Relaxed structures from a DFT study of TiN (Fm-3m); in hydrostatic tension

They can include metastable forms, forms that only their symmetry keeps from distorting, and reference structures, such as a clean host or a free molecule. Many lattices were held, and may come from another functional.

The crystal (TiN), relaxed in r2SCAN with its hydrostatic tensile strain held at 0.8%:
{"group": "Fm-3m", "cell": {"a": 4.265}, "sites": [["N", "4b", 0, 0, 0.5], ["Ti", "4a", 0, 0, 0]]}

The crystal (TiN), relaxed in r2SCAN with its hydrostatic tensile strain held at 2%:
{"group": "Fm-3m", "cell": {"a": 4.316}, "sites": [["N", "4b", 0, 0, 0.5], ["Ti", "4a", 0, 0, 0]]}

The crystal (TiN), relaxed in r2SCAN with its hydrostatic tensile strain held at 4%:
{"group": "Fm-3m", "cell": {"a": 4.401}, "sites": [["N", "4b", 0, 0, 0.5], ["Ti", "4a", 0, 0, 0]]}

The crystal (TiN), relaxed in r2SCAN with its hydrostatic tensile strain held at 6%:
{"group": "Fm-3m", "cell": {"a": 4.485}, "sites": [["N", "4b", 0, 0, 0.5], ["Ti", "4a", 0, 0, 0]]}

The crystal (TiN), relaxed in r2SCAN with its hydrostatic tensile strain held at 8%:
{"group": "Fm-3m", "cell": {"a": 4.57}, "sites": [["N", "4b", 0, 0, 0.5], ["Ti", "4a", 0, 0, 0]]}

The crystal (TiN), relaxed in r2SCAN with its hydrostatic tensile strain held at 10%:
{"group": "Fm-3m", "cell": {"a": 4.655}, "sites": [["N", "4b", 0, 0, 0.5], ["Ti", "4a", 0, 0, 0]]}

The crystal (TiN), relaxed in r2SCAN with its hydrostatic tensile strain held at 12%:
{"group": "Fm-3m", "cell": {"a": 4.739}, "sites": [["N", "4b", 0, 0, 0.5], ["Ti", "4a", 0, 0, 0]]}

The crystal (TiN), relaxed in r2SCAN with its hydrostatic tensile strain held at 14%:
{"group": "Fm-3m", "cell": {"a": 4.824}, "sites": [["N", "4b", 0, 0, 0.5], ["Ti", "4a", 0, 0, 0]]}

The crystal (TiN), relaxed in r2SCAN with its hydrostatic tensile strain held at 16%:
{"group": "Fm-3m", "cell": {"a": 4.908}, "sites": [["N", "4b", 0, 0, 0.5], ["Ti", "4a", 0, 0, 0]]}

The crystal (TiN), relaxed in r2SCAN with its hydrostatic tensile strain held at 18%:
{"group": "Fm-3m", "cell": {"a": 4.993}, "sites": [["N", "4b", 0, 0, 0.5], ["Ti", "4a", 0, 0, 0]]}

The crystal (TiN), relaxed in r2SCAN with its hydrostatic tensile strain held at 20%:
{"group": "Fm-3m", "cell": {"a": 5.078}, "sites": [["N", "4b", 0, 0, 0.5], ["Ti", "4a", 0, 0, 0]]}

The crystal (TiN), relaxed in r2SCAN with its hydrostatic tensile strain held at 22%:
{"group": "Fm-3m", "cell": {"a": 5.162}, "sites": [["N", "4b", 0, 0, 0.5], ["Ti", "4a", 0, 0, 0]]}

The crystal (TiN), relaxed in PBEsol with its hydrostatic tensile strain held at 0.8%:
{"group": "Fm-3m", "cell": {"a": 4.237}, "sites": [["N", "4b", 0, 0, 0.5], ["Ti", "4a", 0, 0, 0]]}

The crystal (TiN), relaxed in PBEsol with its hydrostatic tensile strain held at 2%:
{"group": "Fm-3m", "cell": {"a": 4.288}, "sites": [["N", "4b", 0, 0, 0.5], ["Ti", "4a", 0, 0, 0]]}

The crystal (TiN), relaxed in PBEsol with its hydrostatic tensile strain held at 4%:
{"group": "Fm-3m", "cell": {"a": 4.372}, "sites": [["N", "4b", 0, 0, 0.5], ["Ti", "4a", 0, 0, 0]]}

The crystal (TiN), relaxed in PBEsol with its hydrostatic tensile strain held at 6%:
{"group": "Fm-3m", "cell": {"a": 4.456}, "sites": [["N", "4b", 0, 0, 0.5], ["Ti", "4a", 0, 0, 0]]}

The crystal (TiN), relaxed in PBEsol with its hydrostatic tensile strain held at 8%:
{"group": "Fm-3m", "cell": {"a": 4.54}, "sites": [["N", "4b", 0, 0, 0.5], ["Ti", "4a", 0, 0, 0]]}

The crystal (TiN), relaxed in PBEsol with its hydrostatic tensile strain held at 10%:
{"group": "Fm-3m", "cell": {"a": 4.624}, "sites": [["N", "4b", 0, 0, 0.5], ["Ti", "4a", 0, 0, 0]]}

The crystal (TiN), relaxed in PBEsol with its hydrostatic tensile strain held at 12%:
{"group": "Fm-3m", "cell": {"a": 4.708}, "sites": [["N", "4b", 0, 0, 0.5], ["Ti", "4a", 0, 0, 0]]}

The crystal (TiN), relaxed in PBEsol with its hydrostatic tensile strain held at 14%:
{"group": "Fm-3m", "cell": {"a": 4.792}, "sites": [["N", "4b", 0, 0, 0.5], ["Ti", "4a", 0, 0, 0]]}

The crystal (TiN), relaxed in PBEsol with its hydrostatic tensile strain held at 16%:
{"group": "Fm-3m", "cell": {"a": 4.876}, "sites": [["N", "4b", 0, 0, 0.5], ["Ti", "4a", 0, 0, 0]]}

The crystal (TiN), relaxed in PBEsol with its hydrostatic tensile strain held at 18%:
{"group": "Fm-3m", "cell": {"a": 4.96}, "sites": [["N", "4b", 0, 0, 0.5], ["Ti", "4a", 0, 0, 0]]}

The crystal (TiN), relaxed in PBEsol with its hydrostatic tensile strain held at 20%:
{"group": "Fm-3m", "cell": {"a": 5.044}, "sites": [["N", "4b", 0, 0, 0.5], ["Ti", "4a", 0, 0, 0]]}

The crystal (TiN), relaxed in PBEsol with its hydrostatic tensile strain held at 22%:
{"group": "Fm-3m", "cell": {"a": 5.129}, "sites": [["N", "4b", 0, 0, 0.5], ["Ti", "4a", 0, 0, 0]]}

The crystal (TiN), relaxed in RPBE with its hydrostatic tensile strain held at 0.8%:
{"group": "Fm-3m", "cell": {"a": 4.307}, "sites": [["N", "4b", 0, 0, 0.5], ["Ti", "4a", 0, 0, 0]]}

The crystal (TiN), relaxed in RPBE with its hydrostatic tensile strain held at 2%:
{"group": "Fm-3m", "cell": {"a": 4.358}, "sites": [["N", "4b", 0, 0, 0.5], ["Ti", "4a", 0, 0, 0]]}

The crystal (TiN), relaxed in RPBE with its hydrostatic tensile strain held at 4%:
{"group": "Fm-3m", "cell": {"a": 4.444}, "sites": [["N", "4b", 0, 0, 0.5], ["Ti", "4a", 0, 0, 0]]}

The crystal (TiN), relaxed in RPBE with its hydrostatic tensile strain held at 6%:
{"group": "Fm-3m", "cell": {"a": 4.529}, "sites": [["N", "4b", 0, 0, 0.5], ["Ti", "4a", 0, 0, 0]]}

The crystal (TiN), relaxed in RPBE with its hydrostatic tensile strain held at 8%:
{"group": "Fm-3m", "cell": {"a": 4.614}, "sites": [["N", "4b", 0, 0, 0.5], ["Ti", "4a", 0, 0, 0]]}

The crystal (TiN), relaxed in RPBE with its hydrostatic tensile strain held at 10%:
{"group": "Fm-3m", "cell": {"a": 4.7}, "sites": [["N", "4b", 0, 0, 0.5], ["Ti", "4a", 0, 0, 0]]}

The crystal (TiN), relaxed in RPBE with its hydrostatic tensile strain held at 12%:
{"group": "Fm-3m", "cell": {"a": 4.785}, "sites": [["N", "4b", 0, 0, 0.5], ["Ti", "4a", 0, 0, 0]]}

The crystal (TiN), relaxed in RPBE with its hydrostatic tensile strain held at 14%:
{"group": "Fm-3m", "cell": {"a": 4.871}, "sites": [["N", "4b", 0, 0, 0.5], ["Ti", "4a", 0, 0, 0]]}

The crystal (TiN), relaxed in RPBE with its hydrostatic tensile strain held at 16%:
{"group": "Fm-3m", "cell": {"a": 4.956}, "sites": [["N", "4b", 0, 0, 0.5], ["Ti", "4a", 0, 0, 0]]}

The crystal (TiN), relaxed in RPBE with its hydrostatic tensile strain held at 18%:
{"group": "Fm-3m", "cell": {"a": 5.042}, "sites": [["N", "4b", 0, 0, 0.5], ["Ti", "4a", 0, 0, 0]]}

The crystal (TiN), relaxed in RPBE with its hydrostatic tensile strain held at 20%:
{"group": "Fm-3m", "cell": {"a": 5.127}, "sites": [["N", "4b", 0, 0, 0.5], ["Ti", "4a", 0, 0, 0]]}
